Relaxed structures from a DFT study of SiHI3 adsorbed on Co/Si-terminated CoSi(100)

They can include metastable forms and reference structures, such as a clean host or a free molecule. Learned potentials proposed many of the starting structures, and made any amorphous part.

A slab (Co48HI3Si49), relaxed in rev-vdW-DF2 with the first 48 atoms held:
101
Lattice="12.4992 0 0 -3.1248 9.3744 0 0 0 25" pbc="T T F"
Co 0 2.219 6
Co 6.25 2.219 6
Co 3.125 5.344 6
Co 9.374 5.344 6
Co 0 8.469 6
Co 6.25 8.469 6
Si 0.983 0 6.055
Si 7.232 0 6.055
Si 4.107 3.125 6.055
Si 10.357 3.125 6.055
Si 0.983 6.25 6.055
Si 7.232 6.25 6.055
Si 4.687 0.58 6.874
Si 10.937 0.58 6.874
Co 2.468 1.562 6.929
Co 8.718 1.562 6.929
Si 1.562 3.704 6.874
Si 7.812 3.704 6.874
Co -0.657 4.687 6.929
Co 5.593 4.687 6.929
Si -1.562 6.829 6.874
Si 4.687 6.829 6.874
Co 2.468 7.812 6.929
Co 8.718 7.812 6.929
Co 4.687 2.468 8.21
Co 10.937 2.468 8.21
Co 1.562 5.593 8.21
Co 7.812 5.593 8.21
Co -1.562 8.718 8.21
Co 4.687 8.718 8.21
Si 0.58 1.562 8.264
Si 6.829 1.562 8.264
Si 3.704 4.687 8.264
Si 9.954 4.687 8.264
Si 0.58 7.812 8.264
Si 6.829 7.812 8.264
Co 5.344 0 9.139
Co 11.594 0 9.139
Si 3.125 0.983 9.084
Si 9.374 0.983 9.084
Co 2.219 3.125 9.139
Co 8.469 3.125 9.139
Si 0 4.107 9.084
Si 6.25 4.107 9.084
Co -0.906 6.25 9.139
Co 5.344 6.25 9.139
Si 3.125 7.232 9.084
Si 9.374 7.232 9.084
Co 0.006 2.21 10.431
Co 6.262 2.233 10.428
Co 3.136 5.345 10.429
Co 9.395 5.344 10.423
Co 0.018 8.465 10.42
Co 6.277 8.465 10.408
Si 7.239 0.01 10.458
Si 4.109 3.134 10.492
Si 10.354 3.108 10.505
Si 0.984 6.244 10.5
Si 7.243 6.247 10.483
Si -2.14 9.37 10.488
Si 4.701 0.571 11.32
Si 10.943 0.552 11.336
Co 2.479 1.532 11.303
Co 8.729 1.53 11.317
Si 1.568 3.686 11.305
Si 7.828 3.696 11.307
Co -0.64 4.645 11.314
Si -1.539 6.808 11.301
Si 4.705 6.81 11.302
Co 2.464 7.812 11.321
Co 8.747 7.792 11.321
Co 5.599 4.693 11.35
Co 4.723 8.715 12.519
Co 10.943 2.445 12.627
Co 4.716 2.486 12.599
Co 1.611 5.597 12.628
Co 7.866 5.612 12.595
Co -1.49 8.73 12.601
Si 0.578 1.51 12.839
Si 6.846 1.539 12.795
Si 6.833 7.796 12.766
Si 3.737 4.648 12.867
Si 9.987 4.644 12.872
Si 0.62 7.789 12.863
Co 2.198 3.052 13.415
Co 8.437 3.08 13.411
Co -0.898 6.181 13.401
Si 3.215 7.18 13.415
Si 3.214 0.941 13.452
Si 0.079 4.026 13.466
Si 6.346 4.06 13.48
Co 5.344 6.189 13.528
Si 9.5 7.155 13.455
Co 8.485 9.228 13.489
Co 2.258 9.276 13.508
Si 9.39 0.904 13.613
Si 8.719 0.07 15.846
I 11.686 0.052 16.017
I 6.015 0.342 15.96
I 5.624 6.823 16.022
H 8.778 0.476 17.29

A slab (Co48HI3Si49), relaxed in rev-vdW-DF2 with the first 48 atoms held:
101
Lattice="12.4992 0 0 -3.1248 9.3744 0 0 0 25" pbc="T T F"
Co 0 2.219 6
Co 6.25 2.219 6
Co 3.125 5.344 6
Co 9.374 5.344 6
Co 0 8.469 6
Co 6.25 8.469 6
Si 0.983 0 6.055
Si 7.232 0 6.055
Si 4.107 3.125 6.055
Si 10.357 3.125 6.055
Si 0.983 6.25 6.055
Si 7.232 6.25 6.055
Si 4.687 0.58 6.874
Si 10.937 0.58 6.874
Co 2.468 1.562 6.929
Co 8.718 1.562 6.929
Si 1.562 3.704 6.874
Si 7.812 3.704 6.874
Co -0.657 4.687 6.929
Co 5.593 4.687 6.929
Si -1.562 6.829 6.874
Si 4.687 6.829 6.874
Co 2.468 7.812 6.929
Co 8.718 7.812 6.929
Co 4.687 2.468 8.21
Co 10.937 2.468 8.21
Co 1.562 5.593 8.21
Co 7.812 5.593 8.21
Co -1.562 8.718 8.21
Co 4.687 8.718 8.21
Si 0.58 1.562 8.264
Si 6.829 1.562 8.264
Si 3.704 4.687 8.264
Si 9.954 4.687 8.264
Si 0.58 7.812 8.264
Si 6.829 7.812 8.264
Co 5.344 0 9.139
Co 11.594 0 9.139
Si 3.125 0.983 9.084
Si 9.374 0.983 9.084
Co 2.219 3.125 9.139
Co 8.469 3.125 9.139
Si 0 4.107 9.084
Si 6.25 4.107 9.084
Co -0.906 6.25 9.139
Co 5.344 6.25 9.139
Si 3.125 7.232 9.084
Si 9.374 7.232 9.084
Co 0.007 2.22 10.428
Co 6.265 2.223 10.427
Co 9.394 5.341 10.422
Co 3.151 5.356 10.417
Co 0.016 8.465 10.426
Co 6.261 8.459 10.427
Si 4.115 3.13 10.481
Si 10.358 3.122 10.501
Si 7.237 6.245 10.488
Si 0.99 6.257 10.48
Si -2.142 9.368 10.482
Si 4.105 9.36 10.494
Si 4.703 0.577 11.316
Si 10.94 0.56 11.308
Co 2.475 1.54 11.289
Co 8.732 1.52 11.305
Si 1.574 3.686 11.285
Si 7.834 3.686 11.3
Co -0.65 4.68 11.333
Co 5.616 4.674 11.332
Si -1.545 6.814 11.326
Si 4.706 6.804 11.335
Co 8.734 7.78 11.307
Co 2.475 7.799 11.358
Co 4.718 2.506 12.596
Co 10.971 2.471 12.623
Co 1.619 5.579 12.56
Co 7.886 5.606 12.601
Co -1.526 8.743 12.597
Co 4.699 8.698 12.607
Si 0.599 1.53 12.845
Si 6.846 1.523 12.829
Si 3.725 4.67 12.82
Si 0.593 7.789 12.798
Si 6.833 7.766 12.838
Si 9.996 4.658 12.863
Si 3.195 0.953 13.424
Co 2.212 3.063 13.4
Co 8.466 3.053 13.401
Si 0.11 4.037 13.447
Co 8.448 9.3 13.42
Si 9.444 0.905 13.466
Si 6.376 4.03 13.463
Co 5.375 6.118 13.505
Co -0.867 6.155 13.513
Si 9.473 7.192 13.46
Co 2.186 9.334 13.483
Si 3.167 7.137 13.578
I 5.37 6.269 16.045
I -0.17 6.428 15.985
Si 2.524 6.975 15.957
I 5.564 0.177 16.087
H 2.537 6.553 17.402

A slab (Co48HI3Si49), relaxed in rev-vdW-DF2 with the first 48 atoms held:
101
Lattice="12.4992 0 0 -3.1248 9.3744 0 0 0 25" pbc="T T F"
Co 0 2.219 6
Co 6.25 2.219 6
Co 3.125 5.344 6
Co 9.374 5.344 6
Co 0 8.469 6
Co 6.25 8.469 6
Si 0.983 0 6.055
Si 7.232 0 6.055
Si 4.107 3.125 6.055
Si 10.357 3.125 6.055
Si 0.983 6.25 6.055
Si 7.232 6.25 6.055
Si 4.687 0.58 6.874
Si 10.937 0.58 6.874
Co 2.468 1.562 6.929
Co 8.718 1.562 6.929
Si 1.562 3.704 6.874
Si 7.812 3.704 6.874
Co -0.657 4.687 6.929
Co 5.593 4.687 6.929
Si -1.562 6.829 6.874
Si 4.687 6.829 6.874
Co 2.468 7.812 6.929
Co 8.718 7.812 6.929
Co 4.687 2.468 8.21
Co 10.937 2.468 8.21
Co 1.562 5.593 8.21
Co 7.812 5.593 8.21
Co -1.562 8.718 8.21
Co 4.687 8.718 8.21
Si 0.58 1.562 8.264
Si 6.829 1.562 8.264
Si 3.704 4.687 8.264
Si 9.954 4.687 8.264
Si 0.58 7.812 8.264
Si 6.829 7.812 8.264
Co 5.344 0 9.139
Co 11.594 0 9.139
Si 3.125 0.983 9.084
Si 9.374 0.983 9.084
Co 2.219 3.125 9.139
Co 8.469 3.125 9.139
Si 0 4.107 9.084
Si 6.25 4.107 9.084
Co -0.906 6.25 9.139
Co 5.344 6.25 9.139
Si 3.125 7.232 9.084
Si 9.374 7.232 9.084
Co 0.002 2.225 10.422
Co 6.269 2.212 10.418
Co 9.391 5.347 10.423
Co 3.153 5.357 10.42
Co 0.012 8.471 10.418
Co 6.259 8.457 10.423
Si 0.982 0.003 10.476
Si 4.112 3.124 10.476
Si 10.354 3.133 10.506
Si 7.239 6.242 10.498
Si 0.994 6.252 10.478
Si 4.104 9.366 10.51
Si 4.701 0.574 11.296
Si 10.929 0.565 11.303
Co 8.731 1.526 11.314
Co 2.472 1.553 11.317
Si 1.572 3.685 11.311
Si 7.83 3.687 11.303
Co 5.621 4.645 11.306
Co -0.66 4.694 11.34
Si -1.552 6.821 11.327
Si 4.716 6.805 11.305
Co 8.732 7.785 11.314
Co 2.483 7.8 11.383
Co 4.714 2.467 12.571
Co 10.974 2.485 12.623
Co 1.616 5.584 12.554
Co 7.883 5.603 12.617
Co 4.708 8.691 12.623
Co -1.531 8.761 12.584
Si 0.577 7.795 12.745
Si 0.58 1.541 12.783
Si 3.719 4.617 12.823
Si 6.845 1.52 12.891
Si 10.01 4.678 12.916
Si 6.85 7.783 12.86
Co 8.467 3.06 13.398
Co 5.383 6.133 13.393
Co 8.452 9.314 13.412
Si 3.192 0.927 13.505
Si 9.451 0.923 13.472
Co 2.183 3.042 13.485
Si 6.362 4.018 13.454
Si 0.091 4.077 13.469
Co -0.859 6.197 13.532
Si 3.271 7.043 13.535
Si 9.482 7.209 13.463
Co 2.164 9.325 13.521
H 5.472 0.425 14.967
Si 2.139 8.022 15.325
I 2.447 2.007 15.881
I -0.104 6.753 15.95
I 3.171 8.395 17.544
